Relaxed structures from a DFT study of interstitial Ru in GaAlAs2 (P-4m2)

They can include metastable forms and reference structures, such as a clean host or a free molecule. Learned potentials proposed many of the starting structures, and made any amorphous part.

A periodic cell (Al12As24Ga12Ru, charge +2), relaxed in r2SCAN:
49
Lattice="-4.0142 -8.0284 -5.6691 4.0142 -8.0284 5.6691 -8.0284 4.0142 5.6691" pbc="T T T"
Al -5.98 -6.079 -2.825
Al -1.985 -10.13 -2.724
Al -1.947 -5.91 -2.738
As -1.982 -8.004 -1.459
As -5.91 -4.024 -1.483
As -1.985 -12.106 -1.355
As -6.039 -8.024 -1.379
As -1.969 -3.936 -1.368
Ga -7.884 -4.034 -0.108
Ga -4.005 -12.055 0.042
Ga -4.029 -8.038 0.001
Ga -3.975 -4.016 0.04
As 0.096 -14.075 1.449
As -3.99 -10.039 1.426
As 0.022 -10.037 1.409
As -8.065 -5.997 1.427
As -4 -6.032 1.418
As -0.004 -6.02 1.416
Ru -10.021 -4.013 1.429
As -8.026 -2.053 1.408
As -3.997 -2.007 1.433
As 0.044 -1.961 1.467
Al -1.981 -10.012 2.819
Al -6.008 -5.989 2.833
Al -2.002 -6.028 2.849
Al -5.988 -10.013 2.854
Al -5.995 -2.054 2.86
Al -2.011 -1.985 2.892
As -6.005 -8.006 4.222
As 1.933 -8.021 4.229
As -1.96 -4.019 4.249
As -6.016 -0.033 4.247
As -6.028 -12.051 4.279
As -2.007 -8.036 4.258
As -5.958 -4.027 4.267
Ga 3.904 -8.033 5.592
Ga -7.959 -8.029 5.66
Ga -4.025 -8.018 5.652
Ga -0.036 -8.026 5.706
Ga -7.956 -4.015 5.651
Ga -3.946 -4.015 5.683
Ga -7.974 0.015 5.688
Ga -4.046 -0.029 5.68
As -3.972 -6.025 7.108
As 0.032 -6.027 7.123
As -3.992 -2.019 7.123
Al -1.971 -6.062 8.536
Al -5.994 -6.006 8.484
Al -6.017 -2.005 8.491

A periodic cell (Al12As24Ga12Ru, charge +4), relaxed in r2SCAN:
49
Lattice="-4.0142 -8.0284 -5.6691 4.0142 -8.0284 5.6691 -8.0284 4.0142 5.6691" pbc="T T T"
Ru -4.553 -8.039 -3.222
Al -6.114 -5.95 -2.817
As -2.541 -8.048 -1.746
As -2.053 -12.067 -1.406
As -6.012 -4.017 -1.357
As -2.072 -3.989 -1.404
As -5.943 -8.006 -1.24
Ga -4.028 -12.006 0.049
Ga -8.038 -4.013 0.023
Ga -4.028 -4.031 0.062
Ga -3.984 -8.024 0.252
As 0.077 -13.968 1.413
As -7.938 -6.029 1.402
As 0.134 -2.085 1.408
As -7.987 -2.014 1.423
As -4.028 -1.986 1.427
As -4.003 -10.073 1.523
As -0.049 -10.071 1.479
As -3.967 -5.975 1.526
As -0.029 -5.971 1.468
Al -9.906 -6.122 2.811
Al -2.087 -2.054 2.849
Al -6.02 -2.003 2.838
Al -9.951 -1.931 2.825
Al -6.04 -10.026 2.854
Al -2.026 -10.028 2.928
Al -5.993 -6.056 2.871
Al -1.996 -6.013 2.927
As -6.004 -12.046 4.249
As 1.949 -8.028 4.235
As -6.022 -4.013 4.226
As -6.044 0.025 4.21
As -5.998 -8.05 4.278
As -2.011 -8.02 4.296
As -1.999 -3.99 4.297
Ga -8.054 -7.895 5.538
Ga -8.075 -0.102 5.544
Ga -4.004 -8.025 5.708
Ga -0.023 -8.01 5.696
Ga -4.021 -4.023 5.691
Ga -4.155 -0.018 5.719
Ga -7.699 -4.01 5.929
As -4.034 -6.017 7.09
As -0.024 -6.009 7.09
As -4.006 -2.023 7.092
Al -6.007 -6.022 8.502
Al -2.034 -5.997 8.477
Al -5.998 -2 8.5
Ga -4.038 -4.02 11.169

A periodic cell (Al12As24Ga12Ru, atomic moments summing to 1.8 μB), relaxed in r2SCAN:
49
Lattice="-4.0142 -8.0284 -5.6691 4.0142 -8.0284 5.6691 -8.0284 4.0142 5.6691" pbc="T T T"
Al -1.998 -10.087 -2.793
Al -6.022 -6.037 -2.832
Al -2.002 -5.969 -2.797
As -2.011 -12.069 -1.398
As -6.022 -8.03 -1.419
As -1.992 -8.023 -1.422
As -5.981 -4.011 -1.444
As -2 -3.987 -1.399
Ga -7.967 -4.022 -0.06
Ga -4.008 -8.029 -0.005
Ga -3.999 -4.01 0.026
As -0.005 -14.025 1.431
As -4.012 -10.035 1.417
As 0.006 -10.034 1.417
As -8.019 -6.054 1.421
As -4.009 -6.023 1.424
As 0.005 -6.018 1.422
Ru -10.038 -4.016 1.401
As -8.018 -1.991 1.423
As -4.015 -2.003 1.43
As -0.009 -2.025 1.442
Al -6.021 -10.03 2.821
Al -2.003 -10.022 2.823
Al -6.017 -6.019 2.833
Al -2 -6.018 2.834
Al -6.021 -2.018 2.843
Al -2.01 -2.003 2.852
As -6.034 -12.049 4.191
As -6.027 -8.031 4.23
As -2.012 -8.026 4.24
As 1.968 -8.03 4.225
As -6.012 -4.02 4.244
As -2.006 -4.017 4.247
As -6.024 -0.008 4.237
Ga 3.948 -8.03 5.624
Ga -8.015 -8.024 5.667
Ga -4.027 -8.033 5.651
Ga -0.02 -8.031 5.679
Ga -8.007 -4.009 5.671
Ga -4.008 -4.024 5.672
Ga -0.009 -4.021 5.683
Ga -8.01 0.003 5.677
Ga -4.024 -0.016 5.657
As -4.018 -6.034 7.08
As -0.003 -6.031 7.095
As -4.017 -2.016 7.084
Al -6.018 -6.027 8.493
Al -2.013 -6.042 8.494
Al -6.018 -2.002 8.495

A periodic cell (Al12As24Ga12Ru, charge -2), relaxed in r2SCAN:
49
Lattice="-4.0142 -8.0284 -5.6691 4.0142 -8.0284 5.6691 -8.0284 4.0142 5.6691" pbc="T T T"
Al -2.13 -6.153 -2.858
Al -2.165 -9.865 -2.797
Al -5.881 -6.161 -2.818
Ru -4.015 -8.03 -2.648
As -2.036 -11.963 -1.469
As -6.003 -4.069 -1.456
As -2.058 -4.081 -1.496
As -6.239 -8.051 -1.318
As -1.825 -7.977 -1.294
Ga -4.029 -8.029 -0.094
Ga -0.066 -4.074 -0.09
Ga -3.988 -12.074 0.017
Ga -7.998 -4.027 -0.015
Ga -4.016 -3.997 -0.004
As -0.007 -14.008 1.238
As -0.016 -2.046 1.268
As -3.998 -10.023 1.384
As -4.022 -6.029 1.389
As -8.064 -2.031 1.434
As -3.964 -2.013 1.444
As 0.023 -10.061 1.453
As -8.111 -5.97 1.492
As 0.012 -5.981 1.463
Al -2.017 -10.065 2.836
Al -5.986 -10.035 2.817
Al -6.024 -5.999 2.799
Al -2.031 -6.011 2.836
Al -6.01 -2.02 2.811
Al 2 -5.992 2.882
Al -1.891 -1.903 2.858
As -5.99 -12.047 4.213
As -6.004 -8.007 4.209
As -2.009 -8.039 4.236
As 1.976 -8.041 4.212
As -1.961 -3.984 4.219
As -6.049 -0.018 4.23
As -5.981 -4.013 4.253
Ga -8.045 -7.956 5.584
Ga -3.96 -4.008 5.649
Ga -4.014 -8.062 5.677
Ga -0.001 -8.046 5.684
Ga -7.908 -4.003 5.792
Ga -4.148 0.031 5.807
As 0.072 -6.05 7.109
As -3.985 -6.029 7.081
As -4.032 -2.03 7.135
Al -5.995 -6.053 8.509
Al -1.957 -6.032 8.489
Ga -4.015 -4.022 11.28

A periodic cell (Al12As24Ga12Ru, charge -1, atomic moments summing to 0.8 μB), relaxed in r2SCAN:
49
Lattice="-4.0142 -8.0284 -5.6691 4.0142 -8.0284 5.6691 -8.0284 4.0142 5.6691" pbc="T T T"
Al -2.055 -6.099 -2.895
Al -2.148 -9.912 -2.823
Al -5.963 -6.082 -2.819
Ru -3.928 -8.153 -2.564
As -2.029 -11.983 -1.468
As -2.068 -4.053 -1.495
As -5.999 -4.033 -1.429
As -6.182 -7.958 -1.296
As -1.845 -7.891 -1.291
Ga -0.08 -4.108 -0.09
Ga -3.988 -12.059 0.008
Ga -4.022 -8.069 0.001
Ga -8.014 -4.03 -0.016
Ga -4.01 -3.997 0.022
As -0.02 -2.035 1.24
As -0.028 -14.07 1.304
As 0.015 -10.088 1.443
As -3.993 -10.049 1.426
As -4.022 -6.029 1.415
As -0.005 -6.013 1.443
As -8.031 -2.015 1.393
As -8.101 -5.982 1.477
As -3.949 -2.001 1.467
Al -6.003 -10.026 2.812
Al -6.032 -6.01 2.809
Al -2.026 -6 2.844
Al 1.994 -5.99 2.848
Al -6.012 -2.013 2.812
Al -2 -10.042 2.852
Al -1.874 -1.9 2.89
As -5.989 -12.042 4.191
As -6.016 -8.018 4.215
As -1.996 -8.02 4.241
As 1.966 -8.027 4.189
As -5.988 -4.014 4.24
As -1.964 -3.975 4.23
As -6.068 -0.007 4.225
Ga -8.047 -8.014 5.606
Ga -4.011 -8.042 5.648
Ga -3.975 -4.013 5.643
Ga 0.007 -8.048 5.686
Ga -7.901 -4.048 5.771
Ga -4.163 0.016 5.774
As -3.999 -6.026 7.066
As 0.037 -6.039 7.091
As -4.032 -2.029 7.11
Al -6.003 -6.039 8.493
Al -1.983 -6.029 8.476
Ga -4.017 -4.038 11.212

A periodic cell (Al12As24Ga12Ru, charge +1, atomic moments summing to 0.9 μB), relaxed in r2SCAN:
49
Lattice="-4.0142 -8.0284 -5.6691 4.0142 -8.0284 5.6691 -8.0284 4.0142 5.6691" pbc="T T T"
Al -5.968 -6.073 -2.825
Al -1.986 -10.078 -2.696
Al -1.954 -5.978 -2.71
As -5.93 -4.028 -1.457
As -1.97 -12.09 -1.354
As -6.024 -8.019 -1.371
As -1.964 -3.97 -1.357
As -1.981 -8.021 -1.347
Ga -7.954 -4.027 -0.134
Ga -3.993 -12.054 0.036
Ga -4.017 -8.02 0.043
Ga -3.977 -4.016 0.048
As 0.04 -10.057 1.442
As -3.984 -10.037 1.428
As -8.078 -5.995 1.429
Ru -10.019 -4.018 1.418
As -8.043 -2.046 1.41
As -3.993 -2.005 1.443
As 0.097 -14.083 1.453
As -4.014 -6.015 1.455
As 0.01 -6.003 1.451
As 0.056 -1.964 1.471
Al -6.007 -10.011 2.793
Al -1.977 -10.028 2.832
Al -6.037 -5.98 2.844
Al -6.016 -2.043 2.848
Al -2.001 -6.013 2.865
Al -1.99 -1.976 2.886
As -6.008 -12.048 4.144
As -6.015 -8.022 4.205
As 1.982 -8.034 4.224
As -6.026 -0.009 4.219
As -1.994 -8.038 4.253
As -6.008 -4.013 4.271
As -1.969 -4.006 4.262
Ga -4.03 -8.041 5.635
Ga -7.953 -8.044 5.683
Ga -0.001 -8.04 5.687
Ga -7.979 -4.013 5.721
Ga -3.985 -4.014 5.668
Ga -7.967 0.022 5.701
Ga -4.057 0.002 5.661
As -3.99 -6.041 7.068
As 0.053 -6.043 7.099
As -4.016 -2.002 7.084
Al -1.978 -6.057 8.463
Al -5.977 -6.035 8.502
Al -6.005 -1.997 8.509
Ga -4.038 -4.023 11.226

A periodic cell (Al12As24Ga12Ru, charge +3, atomic moments summing to 0.7 μB), relaxed in r2SCAN:
49
Lattice="-4.0142 -8.0284 -5.6691 4.0142 -8.0284 5.6691 -8.0284 4.0142 5.6691" pbc="T T T"
Ru -4.571 -8.028 -3.251
Al -6.069 -5.917 -2.827
As -2.548 -8.038 -1.762
As -2.045 -12.068 -1.403
As -2.059 -3.985 -1.403
As -5.974 -8.019 -1.261
As -6.025 -4.004 -1.339
Ga -8.05 -4.005 0.035
Ga -4.018 -12.025 0.058
Ga -4.021 -4.016 0.057
Ga -4 -8.022 0.217
As 0.049 -13.88 1.446
As -7.972 -6.02 1.419
As 0.078 -2.175 1.448
As -7.997 -2.004 1.432
As -4.011 -1.995 1.436
As -4.005 -10.071 1.511
As -0.045 -10.082 1.461
As -3.975 -5.973 1.506
As -0.03 -5.969 1.454
Al -9.951 -6.129 2.813
Al -2.04 -2.091 2.837
Al -6.01 -2 2.829
Al -9.976 -1.913 2.82
Al -6.037 -10.037 2.856
Al -2.025 -10.035 2.918
Al -5.999 -6.042 2.852
Al -2.003 -6.009 2.917
As -5.98 -8.035 4.248
As 1.965 -8.029 4.246
As -6.02 -4.01 4.225
As -6.016 0.011 4.207
As -6.025 -12.046 4.269
As -1.997 -8.021 4.288
As -2.006 -4.008 4.32
Ga -8.028 -7.936 5.522
Ga -8.049 -0.082 5.524
Ga -3.999 -8.027 5.697
Ga -0.011 -8.014 5.704
Ga -4.023 -4.019 5.706
Ga -4.111 -0.005 5.711
Ga -7.708 -4.014 5.923
As -4.03 -6.022 7.095
As -0.015 -6.012 7.108
As -4.013 -2.013 7.101
Al -6.01 -6.021 8.504
Al -2.029 -6 8.493
Al -6.004 -2.002 8.506
Ga -4.034 -4.032 11.235

A periodic cell (Al12As24Ga12Ru, charge +3, atomic moments summing to 2.3 μB), relaxed in r2SCAN:
49
Lattice="-4.0142 -8.0284 -5.6691 4.0142 -8.0284 5.6691 -8.0284 4.0142 5.6691" pbc="T T T"
Ru -4.032 -8.017 -3.138
Al -6.047 -6.004 -2.82
As -2.059 -12.034 -1.444
As -5.987 -4.028 -1.381
As -2.045 -4.023 -1.448
As -5.927 -8.026 -1.327
As -2.122 -8.037 -1.339
Ga -4.012 -12.03 0.042
Ga -8.009 -4.018 -0.002
Ga -3.993 -4.032 0.036
Ga -4.011 -8.029 0.243
As -0.009 -13.922 1.349
As -0.025 -10.038 1.448
As -8.016 -6.002 1.428
As -0.027 -6.018 1.442
As -0.023 -2.131 1.355
As -8.021 -2.025 1.418
As -4.002 -1.999 1.417
As -4.008 -10.087 1.515
As -4.006 -5.973 1.513
Al -10.024 -6.018 2.809
Al -10.015 -2.023 2.809
Al -6.01 -2.028 2.814
Al -6.037 -10.04 2.854
Al -2.005 -10.046 2.891
Al -6.028 -6.005 2.862
Al -2.007 -6.005 2.894
Al -2.044 -2.027 2.858
As -5.995 -12.06 4.245
As -5.98 -8.028 4.241
As 1.972 -8.029 4.215
As -5.977 0 4.197
As -1.998 -8.03 4.27
As -6.023 -4.001 4.253
As -1.994 -4.002 4.296
Ga -8.033 -7.843 5.493
Ga -8.019 -0.179 5.491
Ga -3.995 -8.029 5.687
Ga -0.002 -8.03 5.673
Ga -7.967 -4.014 5.697
Ga -4.017 -4.018 5.678
Ga -4.07 -0.003 5.722
As -4.006 -6.023 7.08
As 0.016 -6.034 7.089
As -4 -2.02 7.094
Al -6 -6.029 8.466
Al -2.003 -6.015 8.469
Al -6.011 -1.994 8.471
Ga -4.021 -4.041 11.178

A periodic cell (Al12As24Ga12Ru, charge +3, atomic moments summing to 3.8 μB), relaxed in r2SCAN:
49
Lattice="-4.0142 -8.0284 -5.6691 4.0142 -8.0284 5.6691 -8.0284 4.0142 5.6691" pbc="T T T"
Ru -4.025 -8.029 -2.848
Al -6.071 -5.963 -2.836
As -2.031 -12.054 -1.424
As -6.069 -8.019 -1.373
As -1.957 -8.025 -1.387
As -6.014 -4.001 -1.408
As -2.041 -4.006 -1.423
Ga -8.025 -4.006 -0.012
Ga -4.024 -4.005 0.014
Ga -4.01 -8.031 0.109
As -0.002 -13.998 1.365
As -4.007 -10.062 1.43
As -8.014 -5.998 1.415
As -4.012 -5.996 1.432
As -0.011 -2.056 1.363
As -8.011 -2.011 1.401
As -4.027 -1.994 1.408
As -0.005 -10.052 1.465
As -0.004 -6.021 1.456
Al -6.018 -10.031 2.83
Al -9.999 -6.064 2.825
Al -6.017 -6.036 2.839
Al -2.063 -2.059 2.84
Al -9.982 -1.964 2.818
Al -6.021 -2.025 2.825
Al -2.02 -10.023 2.856
Al -2.018 -6.031 2.854
As -5.993 -12.045 4.226
As -5.987 -8.038 4.237
As 1.972 -8.033 4.239
As -5.996 -4.023 4.227
As -6.019 0.002 4.206
As -2.01 -8.028 4.254
As -2.001 -4.025 4.258
Ga -8.014 -7.884 5.551
Ga -8.032 -0.147 5.56
Ga -4 -8.019 5.676
Ga -0.018 -8.024 5.669
Ga -4.003 -4.031 5.67
Ga -0.007 -4.018 5.678
Ga -7.867 -4.028 5.767
Ga -4.161 -0.014 5.774
As -4.008 -6.023 7.081
As -0.007 -6.025 7.076
As -4.004 -2.038 7.095
Al -5.987 -6.021 8.495
Al -2.01 -6.011 8.481
Al -6 -2.013 8.504
Ga -4.01 -4.014 11.213

A periodic cell (Al12As24Ga12Ru, charge -1, atomic moments summing to 0.9 μB), relaxed in r2SCAN:
49
Lattice="-4.0142 -8.0284 -5.6691 4.0142 -8.0284 5.6691 -8.0284 4.0142 5.6691" pbc="T T T"
Al -2.03 -9.953 -2.862
Al -5.961 -5.985 -2.853
As -2.105 -7.92 -1.478
As -2.004 -3.853 -1.516
As -2.017 -11.882 -1.366
As -6.049 -7.99 -1.425
As -6.004 -3.983 -1.447
Ga -0.168 -7.911 -0.07
Ga -4.048 -11.986 0.023
Ga -4.064 -7.98 0.016
Ga -8.006 -4.086 -0.002
Ga -3.98 -3.959 -0.039
Ga -0.038 -3.92 -0.038
As 0.038 -13.975 1.383
As -4.018 -9.984 1.438
As 0.037 -9.948 1.389
As -8.033 -6.065 1.43
As -4.035 -5.961 1.411
As -0.09 -5.837 1.45
As -7.995 -2.103 1.421
As -4.005 -1.969 1.406
As -0.028 -1.934 1.415
Al -6.038 -10.066 2.85
Al -1.958 -10.005 2.796
Al -5.991 -2.039 2.848
Al -10.016 -1.885 2.801
Al -6.025 -6.022 2.854
Al -2.053 -5.939 2.867
Al 1.949 -5.801 2.897
Al -2.025 -1.987 2.861
As -5.99 -12.091 4.229
As -5.972 -8.049 4.239
As -1.958 -8.011 4.185
As 2.029 -7.915 4.176
As -6.062 -4.028 4.25
As -2.095 -3.969 4.332
As -6.002 -0.046 4.282
Ga -8.019 -11.98 5.633
Ga -3.924 -8.194 5.617
Ga 0.047 -8.001 5.626
Ga -7.976 -7.932 5.66
Ga -4.022 -0.065 5.71
Ga -4.092 -4.224 5.844
As -3.785 -6.295 7.084
As 0.078 -5.996 7.071
Ru -6.239 -3.723 7.05
As -4.059 -2.029 7.156
Al -5.844 -5.864 8.316
Al -1.871 -6.105 8.529

A periodic cell (Al12As24Ga12Ru, charge -1, atomic moments summing to 0.8 μB), relaxed in r2SCAN:
49
Lattice="-4.0142 -8.0284 -5.6691 4.0142 -8.0284 5.6691 -8.0284 4.0142 5.6691" pbc="T T T"
Ga -4.13 -7.966 -5.566
Al -1.992 -10 -2.812
Al -2.031 -5.971 -2.806
Al -6.099 -5.869 -2.806
As -1.982 -12.026 -1.435
As -2.002 -7.981 -1.406
As -6.056 -7.944 -1.437
As -1.971 -3.968 -1.386
As -5.869 -4.063 -1.217
Ga 0.013 -12.003 0.017
Ga -4.05 -7.879 -0.045
Ga -8.001 -8.004 0.064
Ga -0.009 -8.014 0.054
Ga -8.049 -3.91 0.051
Ga -3.877 -3.923 0.15
As -3.998 -9.959 1.248
As -8.023 -5.963 1.447
As 0.028 -5.985 1.443
As -0.048 -13.98 1.474
As -0.04 -10.022 1.477
As -3.997 -5.978 1.487
As -0.014 -1.977 1.476
As -8.042 -1.937 1.482
As -4.008 -1.905 1.496
Al -5.865 -10.097 2.9
Al -2.11 -10.081 2.859
Al 1.999 -10.003 2.852
Al -6.03 -6.003 2.874
Al -1.98 -6.026 2.864
Al -6.032 -1.978 2.891
Al -2.009 -1.957 2.897
Ru -3.91 -11.784 3.155
As -2.039 -8.04 4.243
As -2.043 -4.004 4.23
As -6.011 -8.03 4.254
As 1.967 -7.996 4.261
As -6.029 -3.997 4.288
As -5.982 0.034 4.281
As -6.161 -12.108 4.371
Ga -0.008 -3.97 5.603
Ga -4.024 -7.984 5.693
Ga -0.048 -7.983 5.66
Ga -4.011 -3.98 5.711
Ga -7.988 0.046 5.694
As -4.015 -5.988 7.118
As -0.047 -5.962 7.059
As -3.923 -1.995 7.148
Al -2.002 -5.968 8.543
Al -5.967 -1.986 8.504

A periodic cell (Al12As24Ga12Ru, charge -1, atomic moments summing to 2.1 μB), relaxed in r2SCAN:
49
Lattice="-4.0142 -8.0284 -5.6691 4.0142 -8.0284 5.6691 -8.0284 4.0142 5.6691" pbc="T T T"
Al -6.009 -5.982 -2.849
As -6.007 -7.988 -1.452
As -2.055 -7.995 -1.46
As -2.001 -11.979 -1.414
As -6.03 -3.982 -1.428
As -2.015 -4.006 -1.417
Ga -4.007 -12.003 0.011
Ga -8.001 -7.985 -0.009
Ga -4.019 -8.001 0.019
Ga -0.084 -8 -0.049
Ga -8.04 -3.984 0.002
Ga -4.031 -3.991 0.007
As 0.004 -14.002 1.408
As -4.02 -10.01 1.425
As -0.017 -10.023 1.432
As -8.035 -5.979 1.41
As -4.022 -5.989 1.42
As -0.011 -5.965 1.422
As -8.032 -1.992 1.413
As -4.022 -1.991 1.415
As 0.003 -1.983 1.407
Al -6.022 -10.01 2.836
Al -2.009 -9.994 2.842
Al -10.035 -5.985 2.813
Al -6.025 -5.992 2.822
Al -2.006 -6.009 2.826
Al -10.034 -1.974 2.814
Al -6.021 -1.979 2.824
Al -2.002 -1.957 2.808
Al 2.014 -10.033 2.862
Al 2.011 -5.946 2.864
As -6.023 -12.011 4.239
As -6.002 -7.996 4.228
As -1.978 -7.997 4.24
As -6.03 -3.985 4.206
As -1.975 -3.976 4.212
As -6.007 0.032 4.225
As 2.02 -7.988 4.256
Ga -3.956 -3.982 5.632
Ga -8.01 -12.008 5.684
Ga -7.995 -7.984 5.664
Ga -3.983 -8.011 5.665
Ga 0.033 -7.993 5.697
Ga -8.008 0.027 5.654
As -4.004 -6.015 7.084
As 0.001 -5.968 7.093
Ru -6.051 -3.969 7.064
As -4.005 -1.947 7.086
Al -2.003 -5.981 8.499

A periodic cell (Al12As24Ga12Ru, charge -2), relaxed in r2SCAN:
49
Lattice="-4.0142 -8.0284 -5.6691 4.0142 -8.0284 5.6691 -8.0284 4.0142 5.6691" pbc="T T T"
Al -6.001 -6.021 -2.863
Al -2.048 -10.002 -2.826
As -6.013 -4.003 -1.468
As -2.002 -12.017 -1.448
As -6.014 -8.014 -1.43
As -1.976 -8.007 -1.421
As -2.046 -4.096 -1.408
Ga -8.017 -3.981 -0.071
Ga -0.078 -15.954 0.01
Ga -0.026 -11.941 0.041
Ga -8.011 -8.02 -0.024
Ga -3.997 -8.022 -0.032
Ga -0.055 -4.109 0.04
Ga -4.034 -4.026 -0.031
Ga -0.009 -8.111 0.063
As 0.023 -13.999 1.409
As -4.018 -10.017 1.391
As 0.008 -6.057 1.435
As -8.078 -5.988 1.377
As -4.043 -6.021 1.401
As -8.062 -1.99 1.373
As -4.079 -2.011 1.377
As 0.16 -10.034 1.524
As -0.102 -1.954 1.597
Al -1.945 -10.033 2.739
Al -6.057 -10.002 2.774
Al -6.06 -6.01 2.808
Al -2.025 -6.004 2.814
Al 2 -6.001 2.834
Al -10.038 -2.012 2.817
Al -6.088 -2.013 2.79
Al -2.119 -1.992 2.836
As -5.926 -11.972 4.115
As -5.864 -0.026 4.093
As -6.082 -8.018 4.199
As -2.055 -8.035 4.189
As 1.947 -7.961 4.24
As -6.078 -4.005 4.211
As -2.056 -4 4.229
Ru -7.023 1.986 5.05
Ga -4.061 -8.024 5.597
Ga -0.053 -8.014 5.633
Ga -4.071 -4.018 5.63
Ga -0.007 -3.989 5.627
As -3.988 -6.024 6.985
As 0.042 -6.001 7.029
As -4.047 -2.012 7.058
Al -1.977 -5.995 8.381
Al -4.951 -6.03 9.258

A periodic cell (Al12As24Ga12Ru, charge -2, atomic moments summing to 1.2 μB), relaxed in r2SCAN:
49
Lattice="-4.0142 -8.0284 -5.6691 4.0142 -8.0284 5.6691 -8.0284 4.0142 5.6691" pbc="T T T"
Al -1.997 -10.015 -2.777
Al -6.023 -6.017 -2.848
As -2.118 -4.115 -1.514
As -6.012 -4.002 -1.463
As -1.991 -12.039 -1.415
As -6.003 -8.008 -1.426
As -1.949 -7.995 -1.417
Ga -7.987 -8.044 0.006
Ga -3.975 -8.015 -0.048
Ga -7.994 -3.965 -0.041
Ga -4.027 -4.032 -0.032
Ga -0.011 -11.961 0.054
Ga 0.015 -8.089 0.066
As -0.013 -14.036 1.403
As -3.996 -10.012 1.372
As -8.052 -5.996 1.39
As -4.024 -6.02 1.406
As -0.002 -6.011 1.408
As -8.034 -1.973 1.388
As -4.03 -2.006 1.366
As 0.165 -10.031 1.511
As -0.026 -1.978 1.624
Al -1.933 -10.032 2.741
Al -6.012 -10.008 2.774
Al -6.042 -6.012 2.81
Al -2.011 -6.006 2.818
Al -10.048 -2.054 2.773
Al -6.034 -2.014 2.781
Al -2.073 -1.991 2.856
As -5.941 -11.922 4.206
As -6.076 -8.023 4.197
As -2.052 -8.035 4.195
As 1.862 -7.93 4.175
As -6.056 -4.004 4.204
As -2.026 -4.004 4.232
As -5.891 -0.078 4.19
Ru -7.113 2.01 5.091
Ga 3.88 -7.863 5.542
Ga -8.127 -0.16 5.519
Ga -4.062 -8.02 5.591
Ga -4.05 -4.021 5.614
Ga 0 -4.007 5.649
Ga -0.07 -7.985 5.655
As -4.018 -6.021 6.974
As -0.025 -6.002 7.106
As -4.016 -2.032 7.072
Al -2.083 -6.005 8.456
Al -6.034 -1.949 8.469
Al -5.009 -6.015 9.255

A periodic cell (Al12As24Ga12Ru, charge -1, atomic moments summing to 0.7 μB), relaxed in r2SCAN:
49
Lattice="-4.0142 -8.0284 -5.6691 4.0142 -8.0284 5.6691 -8.0284 4.0142 5.6691" pbc="T T T"
Al -2.006 -10.01 -2.806
Al -6.011 -6.013 -2.846
As -2.076 -4.092 -1.453
As -6.016 -3.998 -1.461
As -2 -12.025 -1.427
As -6.007 -8.016 -1.436
As -1.972 -8.006 -1.415
Ga -0.099 -15.858 -0.071
Ga -0.062 -4.193 -0.085
Ga -8.007 -3.981 -0.05
Ga -0.015 -11.931 0.048
Ga -8 -8.029 -0.02
Ga -3.993 -8.024 -0.029
Ga -4.038 -4.03 -0.023
Ga 0.001 -8.112 0.061
As 0.005 -13.99 1.424
As -4.005 -10.019 1.391
As -8.061 -5.999 1.378
As -4.033 -6.024 1.403
As 0.001 -6.049 1.43
As -8.062 -1.985 1.373
As -4.058 -2.008 1.373
As 0.173 -10.027 1.532
As -0.055 -1.952 1.57
Al -1.935 -10.029 2.747
Al -6.042 -10.002 2.757
Al -6.047 -6.017 2.806
Al -2.022 -6.008 2.817
Al -10.039 -2.031 2.804
Al -6.076 -2.033 2.765
Al -2.106 -1.999 2.841
As -5.963 -11.952 4.178
As -6.078 -8.027 4.202
As -2.05 -8.031 4.198
As 1.917 -7.942 4.214
As -6.066 -4.008 4.211
As -2.031 -4.006 4.231
As -5.913 -0.067 4.151
Ru -7.058 2.007 5.084
Ga -4.061 -8.025 5.595
Ga -0.062 -8.002 5.645
Ga -4.055 -4.013 5.619
Ga -0.003 -3.996 5.645
As -3.997 -6.022 6.99
As 0.019 -6.003 7.071
As -4.035 -2.015 7.051
Al -2.017 -6.019 8.403
Al -6.025 -1.962 8.482
Al -4.993 -6.015 9.253
